Relaxed structures from a DFT study of Ru on Ni's site at the antiphase boundary on (112) in NiAl (Pm-3m)

They can include metastable forms and reference structures, such as a clean host or a free molecule. Learned potentials proposed many of the starting structures, and made any amorphous part.

A guest at one site (Al84Ni83Ru), relaxed in r2SCAN:
168
Lattice="8.1003 0 0 0 9.9208 0 -2.0251 -2.4997 24.6949" pbc="T T T"
Al 2.025 0.827 0.507
Al 6.076 0.827 0.506
Ni 2.025 3.307 0.508
Ni 6.075 3.308 0.509
Al 2.026 5.788 0.506
Al 6.074 5.788 0.506
Ni 2.026 8.269 0.51
Ni 6.075 8.268 0.51
Ni 0 1.646 1.673
Ni 4.051 1.647 1.674
Al 0 4.127 1.674
Al 4.05 4.128 1.674
Ni 0 6.604 1.669
Ni 4.05 6.607 1.674
Al 0 9.086 1.674
Al 4.05 9.087 1.676
Ni 2.024 -0.012 2.844
Ni 6.077 -0.012 2.844
Al 2.025 2.468 2.839
Al 6.076 2.468 2.839
Ni 2.025 4.95 2.841
Ni 6.075 4.95 2.842
Al 2.025 7.427 2.843
Al 6.076 7.427 2.843
Al 0 0.808 4.01
Al 4.051 0.807 4.009
Ni 0 3.286 4.002
Ni 4.051 3.284 4.002
Al 0.001 5.77 4.01
Al 4.05 5.77 4.011
Ni 0 8.244 4.002
Ni 4.051 8.245 4.008
Ni 2.026 1.634 5.173
Ni 6.075 1.634 5.174
Al 2.026 4.118 5.168
Al 6.076 4.118 5.168
Ni 2.026 6.596 5.186
Ni 6.076 6.596 5.185
Al 2.023 9.075 5.174
Al 6.078 9.076 5.174
Ni 4.05 -0.028 6.346
Al 4.05 2.449 6.345
Al 0 2.46 6.341
Ni 4.051 4.938 6.346
Al 0 7.42 6.346
Ni 0 -0.004 6.358
Ni 0.001 4.94 6.35
Al 4.051 7.409 6.359
Al 2.032 0.799 7.508
Al 6.068 0.798 7.508
Ni 2.034 3.285 7.477
Ni 6.067 3.285 7.477
Al 2.028 5.76 7.522
Al 6.073 5.76 7.521
Ni 2.021 8.244 7.493
Ni 6.08 8.244 7.493
Ni 0 1.597 8.684
Ni 4.05 1.603 8.717
Al 0.001 4.084 8.676
Al 4.051 4.077 8.69
Ni 4.05 6.548 8.741
Ni 0 6.587 8.698
Al 0 9.04 8.688
Al 4.05 9.027 8.687
Ni 2.033 -0.037 9.795
Ni 6.068 -0.038 9.795
Al 2.037 2.481 9.799
Al 6.064 2.48 9.799
Ni 2.021 4.932 9.825
Ni 6.082 4.932 9.824
Al 2.024 7.457 9.825
Al 6.076 7.457 9.825
Al 0 0.662 10.967
Al 4.05 0.667 10.989
Al 4.051 5.618 11.003
Al 0.001 5.695 10.98
Ni 4.05 3.136 11.073
Ru -0.001 3.186 11.089
Ni 0 8.128 11.105
Ni 4.05 8.094 11.086
Ni 2.046 -0.605 12.279
Ni 6.053 -0.604 12.279
Ni 2.108 4.394 12.312
Ni 5.991 4.394 12.311
Al 1.99 1.88 12.385
Al 6.11 1.881 12.385
Al 2.042 6.834 12.404
Al 6.06 6.834 12.405
Al -0.001 -0.056 13.541
Ni 4.05 2.498 13.547
Al -0.001 4.879 13.512
Al 4.05 -0.001 13.554
Al 4.05 4.968 13.59
Ni 0.001 7.402 13.574
Ni 4.051 7.496 13.581
Ni 0 2.439 13.686
Ni 2.028 0.878 14.652
Ni 6.072 0.877 14.653
Al 2.035 3.369 14.694
Al 6.064 3.369 14.694
Ni 2.017 5.842 14.663
Ni 6.083 5.842 14.664
Al 2.02 8.332 14.688
Al 6.081 8.331 14.689
Ni 0 -0.827 15.88
Ni 4.05 -0.785 15.87
Al 0 1.651 15.9
Al 4.05 1.687 15.857
Ni -0.001 4.141 15.88
Ni 4.05 4.162 15.897
Al 0 6.621 15.863
Al 4.05 6.648 15.862
Al 2.025 0.02 17.024
Al 6.075 0.02 17.024
Ni 2.029 2.496 17.037
Ni 6.071 2.495 17.036
Al 2.023 4.981 17.027
Al 6.076 4.981 17.027
Ni 2.023 7.45 17.021
Ni 6.076 7.45 17.022
Al 0 -1.648 18.202
Al 4.049 -1.637 18.195
Ni -0.001 0.831 18.209
Ni 4.05 0.842 18.192
Al 0 3.314 18.207
Al 4.05 3.322 18.208
Ni -0.001 5.787 18.195
Ni 4.05 5.807 18.196
Ni 2.023 -0.813 19.369
Ni 6.077 -0.814 19.368
Al 2.026 1.663 19.369
Al 6.074 1.663 19.369
Ni 2.024 4.149 19.373
Ni 6.076 4.149 19.373
Al 2.024 6.625 19.364
Al 6.076 6.625 19.364
Al -0.001 0.004 20.539
Al 4.05 0.008 20.532
Ni -0.001 2.484 20.536
Ni 4.05 2.487 20.533
Al 0 4.966 20.536
Al 4.05 4.969 20.534
Ni 0 7.445 20.534
Ni 4.05 7.449 20.528
Al 2.025 -1.653 21.701
Al 6.075 -1.653 21.701
Ni 2.025 0.828 21.706
Ni 6.074 0.829 21.706
Al 2.025 3.308 21.702
Al 6.075 3.308 21.703
Ni 2.024 5.788 21.701
Ni 6.076 5.789 21.702
Ni 0 -0.833 22.869
Ni 4.05 -0.835 22.864
Al 0 1.647 22.871
Al 4.05 1.646 22.87
Ni 0 4.125 22.866
Ni 4.05 4.127 22.866
Al 0 6.607 22.87
Al 4.05 6.607 22.868
Al 2.026 -0.013 24.036
Al 6.074 -0.013 24.036
Ni 2.025 2.467 24.035
Ni 6.075 2.468 24.037
Al 2.025 4.948 24.035
Al 6.075 4.948 24.034
Ni 2.025 7.428 24.036
Ni 6.075 7.427 24.035

A guest at one site (Al84Ni83Ru), relaxed in r2SCAN:
168
Lattice="8.1003 0 0 0 9.9208 0 -2.0251 -2.4997 24.6949" pbc="T T T"
Al 2.025 0.833 0.507
Al 6.076 0.835 0.507
Ni 2.025 3.313 0.507
Ni 6.075 3.316 0.507
Al 2.025 5.795 0.505
Al 6.075 5.796 0.507
Ni 2.025 8.275 0.51
Ni 6.075 8.277 0.511
Ni 0 1.661 1.676
Ni 4.05 1.66 1.674
Al -0.001 4.14 1.674
Al 4.051 4.141 1.674
Ni 0.001 6.619 1.674
Ni 4.05 6.619 1.674
Al 0 9.1 1.676
Al 4.05 9.101 1.676
Ni 2.025 0.006 2.845
Ni 6.076 0.008 2.846
Al 2.026 2.484 2.844
Al 6.075 2.488 2.843
Ni 2.025 4.961 2.838
Ni 6.075 4.967 2.846
Al 2.025 7.445 2.844
Al 6.075 7.446 2.845
Al 0.001 0.835 4.012
Al 4.05 0.835 4.011
Ni 0.002 3.312 4.008
Ni 4.05 3.312 4.009
Al 0.001 5.795 4.013
Al 4.049 5.795 4.013
Ni 0.002 8.269 4.009
Ni 4.048 8.27 4.008
Ni 2.026 1.666 5.19
Ni 6.076 1.667 5.178
Al 2.026 4.15 5.173
Al 6.076 4.144 5.185
Ni 2.025 6.636 5.192
Ni 6.076 6.625 5.187
Al 2.025 9.109 5.176
Al 6.075 9.104 5.177
Ni 0 0.017 6.343
Ni 4.05 0.016 6.343
Ni 0.008 4.98 6.347
Ni 4.043 4.98 6.348
Al -0.001 2.493 6.355
Al 4.051 2.493 6.355
Al -0.001 7.45 6.356
Al 4.052 7.451 6.355
Al 6.075 0.838 7.509
Al 2.025 0.857 7.52
Ni 2.026 3.344 7.496
Ni 6.076 3.301 7.52
Al 2.025 5.807 7.522
Al 6.075 5.791 7.513
Ni 2.025 8.298 7.505
Ni 6.075 8.284 7.508
Al -0.003 -0.849 8.691
Al 4.054 -0.849 8.69
Ni -0.003 1.655 8.72
Ni 4.054 1.655 8.721
Al 0.001 4.118 8.697
Al 4.05 4.118 8.697
Ni -0.007 6.597 8.713
Ni 4.058 6.596 8.713
Ni 6.075 0.003 9.777
Al 6.076 2.542 9.837
Al 2.025 2.586 9.843
Ni 2.025 5.008 9.83
Ni 6.076 4.989 9.8
Al 2.025 7.468 9.826
Al 6.076 7.498 9.833
Ru 2.025 0.044 9.906
Al -0.09 0.704 11.012
Al 4.14 0.704 11.012
Al -0.018 5.654 10.985
Al 4.069 5.653 10.985
Ni -0.028 3.173 11.108
Ni 4.078 3.172 11.108
Ni 0.019 8.136 11.09
Ni 4.031 8.135 11.089
Ni 6.074 -0.605 12.27
Ni 2.026 4.263 12.275
Ni 6.075 4.372 12.265
Ni 2.027 -0.738 12.414
Al 2.026 1.748 12.356
Al 6.075 1.881 12.416
Al 2.025 6.74 12.395
Al 6.075 6.825 12.391
Al 0.003 4.88 13.533
Al 4.047 4.881 13.533
Al -0.004 -0.077 13.561
Al 4.055 -0.075 13.563
Ni 0.019 2.424 13.558
Ni 4.031 2.426 13.559
Ni 0.003 7.397 13.561
Ni 4.046 7.398 13.56
Ni 6.075 5.81 14.634
Ni 2.025 0.831 14.666
Ni 6.075 0.846 14.652
Al 2.024 3.314 14.669
Al 6.075 3.338 14.679
Ni 2.025 5.777 14.651
Al 2.025 8.27 14.706
Al 6.075 8.293 14.687
Ni -0.003 -0.847 15.888
Ni 4.053 -0.846 15.889
Al -0.002 1.637 15.858
Al 4.053 1.638 15.858
Ni 0.001 4.11 15.864
Ni 4.048 4.11 15.863
Al -0.002 6.595 15.852
Al 4.052 6.596 15.852
Al 2.025 -0.014 17.025
Al 6.075 -0.005 17.021
Ni 2.025 2.455 17.013
Ni 6.075 2.469 17.02
Al 2.025 4.944 17.015
Al 6.075 4.954 17.009
Ni 2.025 7.417 17.025
Ni 6.075 7.426 17.024
Al 0 -1.67 18.201
Al 4.049 -1.67 18.202
Ni -0.001 0.813 18.194
Ni 4.051 0.813 18.195
Al 0 3.293 18.193
Al 4.049 3.294 18.192
Ni 0.001 5.772 18.187
Ni 4.048 5.772 18.187
Ni 2.025 -0.832 19.37
Ni 6.075 -0.831 19.367
Al 2.025 1.645 19.359
Al 6.075 1.648 19.359
Ni 2.025 4.128 19.362
Ni 6.075 4.133 19.361
Al 2.025 6.604 19.363
Al 6.075 6.606 19.36
Al -0.001 -0.007 20.532
Al 4.05 -0.008 20.532
Ni 0.001 2.472 20.526
Ni 4.049 2.471 20.525
Al 0 4.953 20.529
Al 4.049 4.953 20.528
Ni 0 7.433 20.532
Ni 4.05 7.432 20.533
Al 2.025 -1.662 21.701
Al 6.075 -1.663 21.7
Ni 2.025 0.819 21.699
Ni 6.075 0.819 21.699
Al 2.025 3.299 21.697
Al 6.075 3.299 21.696
Ni 2.026 5.78 21.701
Ni 6.075 5.778 21.698
Ni 0 -0.836 22.867
Ni 4.05 -0.837 22.864
Al 0 1.644 22.866
Al 4.05 1.644 22.865
Ni 0 4.122 22.862
Ni 4.05 4.123 22.863
Al 0 6.603 22.868
Al 4.051 6.603 22.869
Al 2.026 -0.011 24.034
Al 6.074 -0.011 24.034
Ni 2.026 2.47 24.033
Ni 6.074 2.47 24.034
Al 6.075 4.95 24.034
Al 2.025 4.95 24.035
Ni 2.026 7.43 24.035
Ni 6.075 7.429 24.035

A guest at one site (Al84Ni83Ru), relaxed in r2SCAN:
168
Lattice="8.1003 0 0 0 9.9208 0 -2.0251 -2.4997 24.6949" pbc="T T T"
Al 2.025 0.833 0.505
Al 6.075 0.833 0.505
Ni 2.025 3.315 0.505
Ni 6.074 3.315 0.506
Al 2.026 5.794 0.505
Al 6.075 5.794 0.505
Ni 2.023 8.273 0.51
Ni 6.077 8.273 0.51
Ni 0 1.658 1.671
Ni 4.051 1.657 1.673
Al 0 4.14 1.67
Al 4.05 4.14 1.673
Ni 0 6.613 1.665
Ni 4.05 6.618 1.68
Al 0 9.097 1.677
Al 4.05 9.097 1.674
Ni 2.023 0.003 2.843
Ni 6.077 0.003 2.844
Al 2.026 2.486 2.836
Al 6.076 2.486 2.836
Ni 2.025 4.967 2.844
Ni 6.077 4.967 2.844
Al 2.021 7.444 2.845
Al 6.08 7.444 2.845
Al 0 0.836 4.008
Al 4.05 0.825 4.005
Ni 0 3.311 4
Ni 4.051 3.306 4.002
Al 0 5.799 4.008
Al 4.051 5.785 4.024
Ni 0 8.291 4.032
Ni 4.05 8.259 4.008
Ni 2.036 1.66 5.164
Ni 6.065 1.66 5.164
Al 2.028 4.143 5.177
Al 6.073 4.143 5.177
Ni 2.02 6.624 5.182
Ni 6.081 6.625 5.183
Al 2.03 9.099 5.177
Al 6.071 9.099 5.177
Ni 4.05 0.003 6.344
Al 0 2.498 6.318
Ni 0 4.987 6.341
Ni 0 0.009 6.353
Al 4.05 2.478 6.355
Ni 4.05 4.938 6.378
Al 0.001 7.445 6.362
Al 4.051 7.429 6.356
Al 2.053 0.826 7.505
Al 6.048 0.826 7.504
Ni 2.024 3.317 7.509
Ni 6.078 3.317 7.508
Al 2.027 5.797 7.522
Al 6.074 5.797 7.523
Ni 2.035 8.268 7.501
Ni 6.067 8.268 7.501
Al 0.001 -0.87 8.705
Al 4.051 -0.845 8.696
Ru 0 1.652 8.693
Ni 4.05 1.655 8.735
Al 0 4.15 8.702
Al 4.05 4.119 8.712
Ni 0 6.607 8.735
Ni 4.05 6.605 8.731
Ni 2.032 0.042 9.816
Ni 6.068 0.041 9.815
Ni 2.031 5.028 9.826
Ni 6.068 5.028 9.827
Al 2.026 7.52 9.84
Al 6.075 7.52 9.84
Al 2.037 2.576 9.861
Al 6.064 2.575 9.86
Al 0 0.648 11.007
Al 4.051 0.68 10.995
Al 0 5.622 10.998
Al 4.049 5.643 10.999
Ni 0 3.136 11.128
Ni 4.051 3.143 11.116
Ni 0 8.078 11.124
Ni 4.051 8.121 11.089
Ni 2.027 -0.654 12.283
Ni 6.073 -0.653 12.283
Ni 2.032 4.309 12.279
Ni 6.069 4.31 12.28
Al 2.022 1.816 12.405
Al 6.079 1.816 12.405
Al 2.019 6.778 12.391
Al 6.08 6.778 12.391
Al 4.05 -0.061 13.547
Al 0 4.886 13.542
Al 4.05 4.896 13.544
Al 0 -0.068 13.55
Ni 0 2.444 13.585
Ni 4.05 2.45 13.57
Ni 0 7.404 13.573
Ni 4.05 7.414 13.553
Ni 2.027 5.8 14.648
Ni 6.073 5.801 14.649
Ni 2.026 0.84 14.659
Ni 6.074 0.839 14.658
Al 2.026 3.332 14.684
Al 6.074 3.332 14.685
Al 2.026 8.292 14.68
Al 6.073 8.292 14.679
Al 4.049 6.606 15.849
Ni 0 -0.848 15.875
Ni 4.05 -0.838 15.874
Al 0 1.637 15.863
Al 4.05 1.645 15.858
Ni 0 4.113 15.873
Ni 4.05 4.122 15.874
Al 0 6.598 15.855
Al 2.024 -0.008 17.02
Al 6.075 -0.008 17.02
Ni 2.026 2.467 17.025
Ni 6.074 2.467 17.024
Al 2.025 4.954 17.017
Al 6.075 4.954 17.017
Ni 2.024 7.427 17.019
Ni 6.074 7.426 17.017
Al -0.001 -1.665 18.197
Al 4.05 -1.662 18.195
Ni -0.001 0.816 18.194
Ni 4.05 0.819 18.191
Al 0 3.296 18.197
Al 4.05 3.299 18.197
Ni 0 5.774 18.188
Ni 4.05 5.781 18.187
Ni 2.024 -0.828 19.368
Ni 6.075 -0.827 19.367
Al 2.025 1.649 19.361
Al 6.075 1.649 19.361
Ni 2.024 4.132 19.365
Ni 6.076 4.134 19.366
Al 2.024 6.609 19.359
Al 6.076 6.61 19.358
Al -0.001 -0.006 20.531
Al 4.05 -0.005 20.53
Ni 0 2.474 20.529
Ni 4.049 2.476 20.528
Al 0 4.956 20.529
Al 4.049 4.956 20.528
Ni 0 7.434 20.529
Ni 4.05 7.434 20.526
Al 2.025 -1.662 21.699
Al 6.075 -1.661 21.698
Ni 2.024 0.819 21.697
Ni 6.075 0.822 21.702
Al 2.025 3.3 21.697
Al 6.075 3.301 21.696
Ni 2.025 5.781 21.699
Ni 6.075 5.781 21.697
Ni 0.001 -0.837 22.863
Ni 4.05 -0.838 22.862
Al 0.002 1.643 22.865
Al 4.048 1.643 22.865
Ni 0.001 4.123 22.863
Ni 4.049 4.123 22.862
Al 0 6.604 22.867
Al 4.05 6.604 22.866
Al 2.025 -0.012 24.033
Al 6.075 -0.014 24.033
Ni 2.025 2.468 24.033
Ni 6.075 2.464 24.026
Al 2.025 4.949 24.035
Al 6.075 4.948 24.032
Ni 2.025 7.429 24.034
Ni 6.075 7.428 24.033

A guest at one site (Al84Ni83Ru), relaxed in r2SCAN:
168
Lattice="8.1003 0 0 0 9.9208 0 -2.0251 -2.4997 24.6949" pbc="T T T"
Al 2.025 0.803 0.512
Al 6.075 0.836 0.501
Ru 2.025 3.317 0.51
Ni 6.075 3.319 0.513
Al 2.025 5.831 0.507
Al 6.076 5.8 0.516
Ni 2.025 8.278 0.513
Ni 6.075 8.279 0.513
Ni 0.001 1.668 1.679
Ni 4.049 1.669 1.681
Al -0.024 4.159 1.7
Al 4.075 4.159 1.7
Ni -0.009 6.642 1.688
Ni 4.059 6.641 1.687
Al -0.002 9.109 1.683
Al 4.052 9.109 1.683
Ni 6.075 0.045 2.832
Ni 2.025 -0.004 2.87
Al 2.025 2.478 2.885
Al 6.076 2.501 2.856
Ni 2.026 4.969 2.851
Ni 6.076 4.983 2.861
Al 2.025 7.45 2.852
Al 6.076 7.47 2.856
Al -0.002 0.838 4.026
Al 4.053 0.838 4.026
Ni -0.007 3.318 4.037
Ni 4.058 3.317 4.036
Al -0.001 5.803 4.027
Al 4.053 5.803 4.027
Ni 0.006 8.274 4.024
Ni 4.045 8.274 4.024
Ni 2.026 1.667 5.202
Ni 6.076 1.675 5.199
Al 2.026 4.147 5.194
Al 6.076 4.158 5.197
Ni 2.026 6.614 5.182
Ni 6.076 6.641 5.193
Al 2.025 9.105 5.197
Al 6.076 9.119 5.181
Ni 0.001 0.02 6.366
Ni 4.049 0.021 6.366
Al 0.001 2.494 6.375
Al 4.05 2.495 6.374
Ni 0.004 4.985 6.368
Ni 4.048 4.986 6.367
Al 0.003 7.457 6.368
Al 4.048 7.457 6.368
Al 2.025 0.85 7.536
Al 6.076 0.85 7.531
Ni 2.025 3.332 7.518
Ni 6.075 3.334 7.515
Al 2.026 5.812 7.53
Al 6.075 5.813 7.529
Ni 2.026 8.299 7.524
Ni 6.076 8.295 7.51
Al 0 -0.839 8.707
Al 4.051 -0.838 8.708
Ni 0 1.651 8.739
Ni 4.05 1.652 8.738
Al 0.001 4.121 8.708
Al 4.05 4.122 8.707
Ni 0.003 6.613 8.735
Ni 4.048 6.615 8.734
Ni 6.075 0.05 9.818
Ni 2.026 0.055 9.826
Al 2.026 2.566 9.846
Al 6.075 2.563 9.844
Ni 2.025 5.014 9.819
Ni 6.075 5.01 9.814
Al 2.026 7.525 9.847
Al 6.076 7.522 9.84
Al -0.003 0.669 10.993
Al 4.053 0.673 10.995
Al -0.002 5.63 10.991
Al 4.052 5.633 10.991
Ni -0.002 3.137 11.111
Ni 4.051 3.141 11.109
Ni -0.002 8.098 11.108
Ni 4.053 8.101 11.107
Ni 2.025 -0.662 12.274
Ni 6.075 -0.655 12.27
Ni 2.025 4.301 12.27
Ni 6.075 4.307 12.267
Al 2.023 1.808 12.386
Al 6.078 1.814 12.388
Al 2.025 6.769 12.387
Al 6.075 6.775 12.386
Al 0 -0.079 13.537
Al 4.05 -0.08 13.536
Al -0.001 4.882 13.533
Al 4.05 4.88 13.533
Ni 0.001 2.436 13.566
Ni 4.049 2.431 13.558
Ni 0.001 7.394 13.561
Ni 4.049 7.394 13.56
Ni 2.025 0.83 14.644
Ni 6.075 0.83 14.643
Ni 2.027 5.79 14.644
Ni 6.074 5.792 14.643
Al 2.027 3.322 14.67
Al 6.073 3.322 14.67
Al 2.025 8.282 14.673
Al 6.075 8.283 14.672
Al -0.001 1.63 15.849
Al 4.05 1.632 15.847
Al 0 6.592 15.846
Al 4.05 6.593 15.849
Ni 0 -0.852 15.864
Ni 4.05 -0.85 15.865
Ni 0 4.106 15.859
Ni 4.05 4.109 15.862
Al 2.025 -0.015 17.009
Al 6.075 -0.015 17.009
Ni 2.025 2.46 17.01
Ni 6.074 2.46 17.011
Al 2.026 4.946 17.009
Al 6.073 4.946 17.008
Ni 2.023 7.418 17.013
Ni 6.076 7.418 17.013
Al -0.001 -1.673 18.189
Al 4.05 -1.673 18.188
Ni 0 0.809 18.18
Ni 4.05 0.808 18.181
Al 0 3.289 18.184
Al 4.05 3.291 18.187
Ni -0.001 5.763 18.171
Ni 4.05 5.769 18.186
Al 2.025 1.643 19.347
Al 6.075 1.643 19.347
Ni 2.022 -0.837 19.356
Ni 6.078 -0.838 19.357
Ni 2.024 4.128 19.357
Ni 6.076 4.128 19.357
Al 2.021 6.602 19.353
Al 6.078 6.602 19.353
Al -0.001 -0.006 20.52
Al 4.05 -0.017 20.516
Ni 0 2.473 20.516
Ni 4.05 2.466 20.517
Al 4.05 4.943 20.532
Al 0 4.957 20.517
Ni -0.001 7.448 20.538
Ni 4.05 7.421 20.523
Al 2.027 -1.668 21.691
Al 6.072 -1.668 21.691
Ni 2.033 0.814 21.676
Ni 6.067 0.814 21.677
Al 2.028 3.297 21.691
Al 6.072 3.296 21.691
Ni 2.019 5.778 21.688
Ni 6.081 5.778 21.689
Al 0 1.655 22.83
Ni 0 4.137 22.845
Ni 0 -0.837 22.864
Ni 4.05 -0.85 22.852
Al 4.05 1.632 22.859
Ni 4.05 4.088 22.881
Al 0 6.602 22.865
Al 4.05 6.584 22.86
Al 2.05 -0.026 24.015
Al 6.05 -0.026 24.015
Ni 2.025 2.464 24.035
Ni 6.077 2.464 24.034
Al 2.027 4.946 24.032
Al 6.074 4.945 24.032
Ni 2.035 7.412 24.027
Ni 6.066 7.412 24.027

A guest at one site (Al84Ni83Ru), relaxed in r2SCAN:
168
Lattice="8.1003 0 0 0 9.9208 0 -2.0251 -2.4997 24.6949" pbc="T T T"
Al 2.023 0.843 0.513
Al 6.077 0.843 0.513
Ni 2.026 3.325 0.513
Ni 6.073 3.325 0.514
Al 2.001 5.814 0.53
Al 6.099 5.814 0.53
Ni 2.015 8.298 0.522
Ni 6.084 8.297 0.522
Ni 4.051 1.649 1.697
Ni 0 1.698 1.661
Al 4.05 4.133 1.716
Al 0 4.155 1.687
Ni 0.001 6.636 1.69
Ni 4.051 6.624 1.681
Al 0 9.124 1.687
Al 4.05 9.105 1.683
Ni 2.031 0.011 2.861
Ni 6.07 0.012 2.861
Al 2.023 2.491 2.855
Al 6.078 2.492 2.855
Ni 2.018 4.975 2.872
Ni 6.083 4.975 2.872
Al 2.024 7.456 2.856
Al 6.078 7.456 2.856
Al 0 0.846 4.016
Al 4.05 0.833 4.032
Ni 0 3.319 4.023
Ni 4.051 3.311 4.025
Al 0.001 5.806 4.032
Al 4.051 5.796 4.029
Ni 0.001 8.285 4.017
Ni 4.051 8.259 4.005
Ni 2.026 1.671 5.196
Ni 6.074 1.671 5.196
Al 2.026 4.151 5.195
Al 6.075 4.151 5.195
Ni 2.029 6.635 5.198
Ni 6.073 6.635 5.197
Al 2.029 9.113 5.19
Al 6.072 9.113 5.189
Ni 0.001 0.023 6.36
Ni 4.051 0.029 6.375
Al 0 2.496 6.368
Al 4.05 2.497 6.372
Ni 0 4.984 6.365
Ni 4.051 4.983 6.368
Al 0 7.459 6.368
Al 4.051 7.459 6.368
Al 2.024 0.85 7.531
Al 6.077 0.851 7.53
Ni 2.025 3.332 7.517
Ni 6.076 3.332 7.516
Al 2.025 5.811 7.531
Al 6.076 5.811 7.53
Ni 2.027 8.294 7.513
Ni 6.074 8.295 7.513
Al 0 -0.839 8.704
Al 4.051 -0.84 8.708
Ni 0 1.653 8.736
Ni 4.05 1.654 8.739
Al 0 4.122 8.706
Al 4.05 4.122 8.707
Ni 0 6.613 8.734
Ni 4.05 6.613 8.736
Ni 2.025 0.048 9.816
Ni 6.076 0.051 9.816
Al 2.024 2.562 9.844
Al 6.077 2.564 9.845
Ni 2.024 5.009 9.818
Ni 6.075 5.012 9.816
Al 2.025 7.522 9.842
Al 6.076 7.524 9.843
Al 0.001 0.671 10.992
Al 4.05 0.669 10.993
Al -0.001 5.632 10.99
Al 4.05 5.63 10.991
Ni 0.002 3.14 11.111
Ni 4.049 3.137 11.106
Ni 0.001 8.1 11.108
Ni 4.05 8.098 11.108
Ni 2.025 -0.657 12.269
Ni 6.075 -0.658 12.269
Ni 2.027 4.305 12.271
Ni 6.073 4.302 12.266
Al 2.025 1.811 12.386
Al 6.076 1.81 12.387
Al 2.025 6.773 12.384
Al 6.075 6.771 12.385
Al -0.001 -0.082 13.534
Al 4.05 -0.08 13.535
Al -0.002 4.877 13.531
Al 4.051 4.88 13.533
Ni 0 2.43 13.56
Ni 4.051 2.432 13.559
Ni -0.001 7.391 13.561
Ni 4.051 7.393 13.561
Ni 2.025 0.829 14.641
Ni 6.075 0.829 14.642
Ni 2.025 5.788 14.638
Ni 6.075 5.788 14.641
Al 2.025 3.32 14.67
Al 6.075 3.32 14.671
Al 2.024 8.281 14.669
Al 6.075 8.281 14.673
Al 0 1.63 15.846
Al 4.05 1.631 15.846
Al -0.002 6.591 15.846
Al 4.052 6.592 15.846
Ni 0.001 -0.854 15.864
Ni 4.048 -0.853 15.864
Ni -0.001 4.109 15.861
Ni 4.05 4.11 15.86
Al 2.024 -0.017 17.009
Al 6.075 -0.017 17.009
Ni 2.025 2.459 17.009
Ni 6.075 2.458 17.011
Al 2.025 4.945 17.005
Al 6.075 4.946 17.009
Ni 2.024 7.413 17.001
Ni 6.075 7.418 17.017
Al 0.003 -1.671 18.187
Al 4.046 -1.671 18.187
Ni 0.002 0.806 18.18
Ni 4.047 0.806 18.179
Al 0 3.29 18.182
Al 4.05 3.291 18.182
Ni 0.001 5.771 18.181
Ni 4.049 5.771 18.181
Al 2.025 1.646 19.348
Al 6.075 1.635 19.345
Al 2.025 6.609 19.345
Ni 2.024 -0.817 19.372
Ni 6.075 -0.843 19.359
Ni 2.025 4.131 19.352
Ni 6.075 4.122 19.354
Al 6.075 6.596 19.361
Al -0.003 -0.014 20.521
Al 4.052 -0.014 20.521
Ni -0.008 2.466 20.505
Ni 4.058 2.466 20.505
Al -0.003 4.95 20.522
Al 4.052 4.95 20.522
Ni 0.006 7.43 20.516
Ni 4.044 7.43 20.516
Al 2.025 -1.664 21.694
Al 6.075 -1.683 21.69
Ni 2.025 0.818 21.696
Ni 6.075 0.806 21.687
Al 2.025 3.308 21.661
Al 6.075 3.287 21.69
Ni 6.075 5.743 21.716
Ni 2.025 5.793 21.68
Al -0.024 1.627 22.847
Al 4.074 1.627 22.847
Ni -0.009 -0.856 22.855
Ni 4.06 -0.856 22.855
Ni 0.002 4.116 22.863
Ni 4.049 4.117 22.864
Al -0.002 6.599 22.864
Al 4.052 6.599 22.864
Al 2.025 -0.043 24.037
Al 6.075 -0.011 24.028
Ru 2.025 2.471 24.036
Ni 6.075 2.471 24.036
Al 2.025 4.985 24.035
Al 6.075 4.953 24.043
Ni 2.025 7.431 24.036
Ni 6.075 7.431 24.036
